Relaxed point defects in Lu5Ni2Sb (I4/mcm)

Each is one defect in a periodic cell, named by the atoms that it adds and removes. Nearby atoms may have rearranged, and its site needn't be the most stable one. Unless it was free, the lattice is the bulk crystal's, which may come from another functional.

One interstitial H atom (HLu10Ni4Sb2), relaxed in r2SCAN with the lattice free:
17
Lattice="-7.207 0 0 -7.207 -7.207 -0.0002 18.0175 18.0174 6.9348" pbc="T T T"
Ni -9.857 -6.255 0.015
Ni -4.57 -0.968 0.015
Lu -2.467 -1.151 1.897
Lu -4.753 1.135 1.897
Lu -1.134 2.468 1.865
Lu 1.121 4.723 1.865
Sb -3.61 3.596 3.466
Sb -0.007 7.199 3.467
H 3.597 7.199 3.467
Lu 2.454 6.056 5.036
Lu 4.74 8.342 5.036
Lu 8.328 9.675 5.069
Lu 6.073 11.93 5.069
Ni 11.764 13.446 6.918
Lu 7.2 14.406 6.934
Ni 9.844 15.366 6.918
Lu 10.804 18.01 6.934
